Relaxed structures: AgGa2S3Br

Superlattices of AgGa2S3Br and AgAl2S3Br were built with (100) interfaces. Each has n planes of Ga and then n of Al, and n was varied. Indices refer to the conventional cell of the ordered crystal (Cm). Each stands free: its atoms and lattice relaxed, so the two kinds of layer share one in-plane lattice. The two pure crystals are given unstrained, in the same structure.

AgGa2S3Br (Cm), relaxed in HSE06 (VASP):
{"group": "Cm", "cell": {"a": 12.708, "b": 3.709, "c": 7.306, "beta": 98.6}, "sites": [["Ag", "2a", 0.0022, 0, 0.0048], ["Br", "2a", 0.2216, 0, 0.0116], ["Ga", "2a", 0.01, 0.5, 0.4883], ["Ga", "2a", 0.2637, 0, 0.71], ["S", "2a", 0.1972, 0.5, 0.541], ["S", "2a", 0.4434, 0, 0.7619], ["S", "2a", 0.4559, 0.5, 0.3219]]}

AgGa2S3Br (Cm), relaxed in PBEsol (VASP):
{"group": "Cm", "cell": {"a": 12.535, "b": 3.681, "c": 7.106, "beta": 99.25}, "sites": [["Ag", "2a", 0.0056, 0, 0.0057], ["Br", "2a", 0.2222, 0, 0.0218], ["Ga", "2a", 0.009, 0.5, 0.4849], ["Ga", "2a", 0.2643, 0, 0.7116], ["S", "2a", 0.1982, 0.5, 0.5321], ["S", "2a", 0.4466, 0, 0.7692], ["S", "2a", 0.4482, 0.5, 0.3142]]}

AgAlGaS3Br (Cm), 1 + 1 superlattice, relaxed in PBEsol (VASP):
{"group": "Cm", "cell": {"a": 12.522, "b": 3.674, "c": 7.115, "beta": 99.07}, "sites": [["Ag", "2a", 0.004, 0, 0.0009], ["Al", "2a", 0.2638, 0, 0.7166], ["Br", "2a", 0.2229, 0, 0.0222], ["Ga", "2a", 0.0096, 0.5, 0.4827], ["S", "2a", 0.1992, 0.5, 0.5404], ["S", "2a", 0.4449, 0, 0.765], ["S", "2a", 0.4497, 0.5, 0.3118]]}

AgAlGaS3Br (Cm), 1 + 1 superlattice, relaxed in r2SCAN (VASP):
{"group": "Cm", "cell": {"a": 12.613, "b": 3.689, "c": 7.257, "beta": 98.94}, "sites": [["Ag", "2a", 0.0011, 0, 0.0032], ["Al", "2a", 0.264, 0, 0.7144], ["Br", "2a", 0.2232, 0, 0.0133], ["Ga", "2a", 0.0101, 0.5, 0.4853], ["S", "2a", 0.1987, 0.5, 0.5459], ["S", "2a", 0.4433, 0, 0.7601], ["S", "2a", 0.4536, 0.5, 0.3174]]}

AgAlGaS3Br (Pm), 2 + 2 superlattice, relaxed in PBEsol (VASP):
{"group": "Pm", "cell": {"a": 7.096, "b": 3.68, "c": 12.532, "beta": 99.05}, "sites": [["Ag", "1a", 0.0025, 0, 0.0047], ["Ag", "1b", 0.0002, 0.5, 0.5047], ["Al", "1a", 0.4834, 0, 0.5094], ["Al", "1a", 0.717, 0, 0.2636], ["Br", "1a", 0.0234, 0, 0.2228], ["Br", "1b", 0.0233, 0.5, 0.7219], ["Ga", "1b", 0.4832, 0.5, 0.0095], ["Ga", "1b", 0.7124, 0.5, 0.7635], ["S", "1a", 0.3129, 0, 0.9489], ["S", "1a", 0.5343, 0, 0.6967], ["S", "1a", 0.7629, 0, 0.4445], ["S", "1b", 0.3156, 0.5, 0.4532], ["S", "1b", 0.5409, 0.5, 0.1989], ["S", "1b", 0.7672, 0.5, 0.9458]]}

AgAlGaS3Br (Pm), 2 + 2 superlattice, relaxed in r2SCAN (VASP):
{"group": "Pm", "cell": {"a": 7.239, "b": 3.695, "c": 12.61, "beta": 98.84}, "sites": [["Ag", "1a", 0.0057, 0, 0.0014], ["Ag", "1b", 0.0009, 0.5, 0.5009], ["Al", "1a", 0.4846, 0, 0.5102], ["Al", "1a", 0.7141, 0, 0.2639], ["Br", "1a", 0.0139, 0, 0.2233], ["Br", "1b", 0.0167, 0.5, 0.722], ["Ga", "1b", 0.4863, 0.5, 0.01], ["Ga", "1b", 0.7118, 0.5, 0.7636], ["S", "1a", 0.3194, 0, 0.9526], ["S", "1a", 0.54, 0, 0.696], ["S", "1a", 0.7559, 0, 0.443], ["S", "1b", 0.3209, 0.5, 0.458], ["S", "1b", 0.5458, 0.5, 0.1985], ["S", "1b", 0.7633, 0.5, 0.9446]]}

AgAl2S3Br (Cm), relaxed in PBEsol (VASP):
{"group": "Cm", "cell": {"a": 12.532, "b": 3.68, "c": 7.082, "beta": 98.86}, "sites": [["Ag", "2a", 0.004, 0, 0.9972], ["Al", "2a", 0.01, 0.5, 0.4819], ["Al", "2a", 0.263, 0, 0.7176], ["Br", "2a", 0.2225, 0, 0.0247], ["S", "2a", 0.1971, 0.5, 0.5428], ["S", "2a", 0.4437, 0, 0.7611], ["S", "2a", 0.4538, 0.5, 0.3144]]}

AgAl2S3Br (Cm), relaxed in r2SCAN (VASP):
{"group": "Cm", "cell": {"a": 12.6, "b": 3.692, "c": 7.224, "beta": 98.6}, "sites": [["Ag", "2a", 0.0001, 0, 0.9991], ["Al", "2a", 0.0107, 0.5, 0.484], ["Al", "2a", 0.2632, 0, 0.7156], ["Br", "2a", 0.2228, 0, 0.0164], ["S", "2a", 0.1965, 0.5, 0.5487], ["S", "2a", 0.4422, 0, 0.7552], ["S", "2a", 0.4585, 0.5, 0.3206]]}
